Relaxed structures from a DFT study of the asymmetric 78° grain boundary (5 1 3)/(-5 2 1) in MnP-type NiSi

They can include metastable forms and reference structures, such as a clean host or a free molecule. Learned potentials proposed many of the starting structures, and made any amorphous part.

A form of the boundary (138 Ni and 138 Si atoms), relaxed in r2SCAN:
276
Lattice="10.0937 0 -0.0064 -3.7528 10.9248 0.0064 0.1592 -0.0665 30.0903" pbc="T T T"
Si 2.042 3.137 0.039
Ni 2.014 7.934 0.147
Ni 8.214 4.142 0.221
Si -2.482 10.814 0.329
Si 6.581 2.475 0.513
Ni 2.069 5.341 0.726
Ni 5.973 9.145 0.653
Si 2.067 10.153 0.762
Si -0.22 5.472 0.961
Ni -0.234 10.29 0.977
Ni 5.926 6.5 1.125
Si 9.129 2.261 1.194
Si 4.304 4.833 1.414
Ni 7.499 0.577 1.489
Si 3.579 1.592 1.598
Ni -0.207 7.677 1.619
Ni 1.276 1.762 1.776
Si -2.493 7.83 1.847
Si 6.896 4.624 2.046
Ni 3.644 8.863 2.005
Ni 5.251 2.945 2.312
Si 2.041 7.172 2.288
Si 1.321 3.972 2.472
Ni -2.488 10.038 2.451
Si 5.319 10.182 2.746
Ni 5.198 0.249 2.771
Ni -0.954 4.092 2.75
Si 4.596 6.987 2.978
Si -0.236 9.491 3.109
Ni 9.121 1.486 3.331
Ni 2.989 5.313 3.25
Si -0.957 6.297 3.416
Si 6.839 1.653 3.52
Ni 2.958 2.702 3.597
Ni 6.849 6.472 3.592
Si 1.314 1.019 3.87
Si 2.309 9.329 3.858
Ni 0.73 7.6 4.136
Ni 6.985 3.89 4.173
Si 6.789 8.677 4.292
Si 4.683 4.028 4.353
Si 3.809 0.77 4.462
Ni 4.514 8.823 4.514
Ni 0.752 4.945 4.556
Si -0.888 3.302 4.947
Ni -1.638 10.061 4.865
Si 8.259 0.171 5.135
Ni 4.627 6.215 5.117
Ni 6.002 0.357 5.264
Si 2.351 6.333 5.416
Si 1.714 3.011 5.504
Ni -1.616 7.46 5.501
Ni 0.065 1.336 5.725
Si 6.947 5.754 5.722
Si 6.32 2.526 5.911
Ni 4.085 2.52 5.968
Ni 2.321 8.566 5.993
Si 0.082 8.829 5.951
Si -0.576 5.557 6.304
Ni 5.957 9.736 6.346
Ni 3.656 0.073 6.553
Ni 7.886 3.932 6.745
Si 3.928 4.678 6.774
Si 4.403 7.999 6.79
Ni 1.639 4.805 7.021
Si -2.31 10.889 7.08
Ni 3.577 10.363 7.281
Si 6.974 7.957 7.385
Ni 2.203 2.003 7.453
Ni 5.589 6.094 7.489
Si 9.206 0.741 7.706
Ni -1.156 9.06 7.888
Si 1.324 9.867 7.87
Ni 5.65 3.482 7.994
Si 4.422 1.547 8.051
Si 6.989 1.607 8.499
Ni -0.476 5.183 8.476
Si 7.313 5.139 8.678
Si 1.652 6.256 8.723
Ni 2.745 8.276 8.678
Si 1.147 3.34 8.804
Ni 9.058 2.665 8.925
Ni 6.5 9.91 8.98
Ni 3.255 4.491 9.054
Si 4.213 6.583 9.217
Si -1.247 7.263 9.293
Si 4.151 9.982 9.447
Si -1.406 10.676 9.539
Ni 6.524 7.206 9.593
Ni 3.091 1.895 9.836
Ni 0.351 9.067 9.92
Si 4.924 0.3 10.126
Ni 7.076 3.445 10.191
Si 9.459 0.92 10.275
Si 4.836 3.521 10.312
Si -0.719 4.243 10.571
Ni 0.334 6.376 10.632
Ni 7.157 0.906 10.671
Ni 4.262 8.132 10.866
Ni 0.907 2.616 10.972
Si 1.944 4.713 10.98
Si 6.452 5.484 11.13
Si 1.978 8.065 11.085
Si 6.519 8.823 11.189
Ni 1.063 0.017 11.441
Ni 4.159 5.501 11.369
Ni -1.969 7.172 11.652
Ni 4.936 1.79 11.83
Si -1.033 9.289 11.785
Si 3.476 10.04 12.013
Si 2.65 1.712 12.11
Ni 1.189 10.04 12.225
Si 7.195 2.479 12.301
Ni 8.104 4.599 12.408
Ni 8.835 0.824 12.618
Ni 1.987 6.304 12.621
Si -0.364 2.949 12.802
Si 4.192 3.744 12.89
Si -0.308 6.235 12.898
Si 4.237 7.038 13.021
Ni 5.199 9.134 13.119
Ni 1.91 3.665 13.166
Ni 5.844 5.374 13.446
Si 6.809 7.472 13.526
Ni -1.045 10.833 13.496
Si 1.243 8.258 13.679
Si -3.321 10.82 13.766
Si 4.949 0.643 13.911
Ni -1.049 8.219 13.922
Ni 5.844 2.762 14.113
Ni 2.848 9.92 14.302
Ni -0.291 4.485 14.429
Si 7.498 1.115 14.492
Si 1.938 1.883 14.634
Si 7.502 4.407 14.675
Si 1.956 5.223 14.79
Ni -0.351 1.839 14.9
Ni 2.912 7.315 14.886
Ni 3.569 3.554 15.205
Ni 6.832 9.03 15.19
Si 4.525 5.646 15.301
Si -1.021 6.462 15.415
Si 4.543 8.987 15.456
Si -1.017 9.754 15.599
Ni 6.772 6.384 15.662
Ni 3.633 0.949 15.789
Ni 0.637 8.107 15.977
Ni 7.53 2.65 16.168
Si 1.532 10.226 16.18
Si 9.802 0.049 16.324
Si 5.238 2.611 16.411
Ni 7.526 0.036 16.594
Si -0.328 3.397 16.565
Ni 0.637 5.495 16.644
Ni 4.571 7.204 16.924
Ni 1.282 1.735 16.971
Si 2.244 3.831 17.069
Si 6.789 4.634 17.192
Si 2.289 7.125 17.2
Si 6.845 7.921 17.288
Ni 4.494 4.565 17.469
Ni -2.354 10.045 17.472
Ni -1.623 6.27 17.683
Si -0.714 8.39 17.79
Ni 5.292 0.829 17.865
Si 3.831 9.157 17.98
Si 3.005 0.83 18.078
Si 7.514 1.58 18.305
Ni 1.545 9.08 18.261
Ni 8.45 3.697 18.438
Ni 5.418 10.852 18.65
Ni 2.322 5.368 18.721
Si -0.038 2.046 18.901
Si 4.503 2.804 19.005
Si 0.029 5.385 18.961
Si 4.537 6.157 19.11
Ni 5.574 8.254 19.118
Ni 2.219 2.737 19.224
Ni -0.676 9.963 19.419
Ni 6.147 4.494 19.458
Si 7.2 6.627 19.52
Si 1.645 7.348 19.778
Si -2.978 9.95 19.816
Ni -0.595 7.425 19.9
Si 1.557 10.569 19.965
Ni 6.13 1.803 20.171
Ni 3.39 8.974 20.254
Ni -0.043 3.664 20.498
Si 7.887 0.194 20.551
Si 2.33 0.887 20.643
Si 7.728 3.606 20.797
Si 2.268 4.286 20.874
Ni 3.226 6.378 21.036
Ni -0.019 0.959 21.11
Ni -2.577 8.204 21.165
Si 5.334 7.529 21.286
Ni 3.736 2.594 21.412
Si 4.829 4.614 21.368
Si -0.832 5.73 21.412
Ni 6.957 5.687 21.614
Si -0.508 9.262 21.592
Si 2.059 9.322 22.04
Ni 0.831 7.387 22.096
Si 5.157 1.002 22.22
Ni 7.637 1.809 22.202
Si -2.725 10.129 22.384
Ni 0.892 4.776 22.601
Ni 4.278 8.866 22.637
Si -0.493 2.912 22.705
Ni 2.904 0.506 22.809
Si 8.791 -0.02 23.011
Ni 4.842 6.064 23.069
Si 2.078 2.871 23.301
Si 2.553 6.191 23.317
Ni -1.405 6.937 23.346
Ni 2.825 10.797 23.537
Ni 0.524 1.133 23.744
Si 7.057 5.312 23.786
Si 6.399 2.041 24.139
Ni 4.16 2.304 24.097
Ni 2.396 8.35 24.122
Si 0.161 8.343 24.18
Si -0.466 5.116 24.368
Ni 6.416 9.533 24.366
Ni 8.097 3.41 24.59
Si 4.767 7.859 24.587
Si 4.13 4.536 24.675
Ni 0.479 10.513 24.826
Ni 1.854 4.655 24.973
Si -1.778 10.698 24.956
Si 7.369 7.567 25.143
Ni 8.119 0.808 25.226
Ni 5.729 5.924 25.535
Ni 1.967 2.046 25.577
Si 2.672 10.1 25.628
Si 1.798 6.842 25.737
Si -0.308 2.192 25.798
Ni -0.504 6.979 25.918
Ni 5.751 3.269 25.955
Si 4.172 1.54 26.233
Si 5.167 9.85 26.221
Ni -0.368 4.398 26.498
Ni 3.523 8.168 26.493
Si -0.358 9.216 26.57
Si 7.438 4.572 26.674
Ni 3.492 5.557 26.84
Ni -2.64 9.383 26.759
Si 6.717 1.378 26.982
Si 1.885 3.882 27.112
Si 1.162 0.687 27.344
Ni 7.435 6.778 27.34
Ni 1.283 10.62 27.319
Ni 8.969 0.832 27.639
Si 5.16 6.897 27.619
Si 4.44 3.698 27.802
Ni 1.23 7.925 27.779
Si -0.415 6.245 28.045
Ni 2.837 2.006 28.085
Si 8.974 3.04 28.244
Ni 5.205 9.108 28.314
Ni 6.688 3.193 28.471
Si 2.902 9.278 28.492
Ni -1.018 10.292 28.601
Si 2.177 6.036 28.676
Si -2.648 8.608 28.897
Ni 0.555 4.37 28.966
Ni 6.715 0.579 29.114
Si 6.701 5.398 29.129
Si 4.414 0.716 29.328
Ni 0.508 1.724 29.438
Ni 4.412 5.528 29.364
Si -0.1 8.394 29.577
Si 8.963 0.055 29.761
Ni 4.467 2.935 29.943
Ni -1.733 6.728 29.87
Si 4.439 7.732 30.051
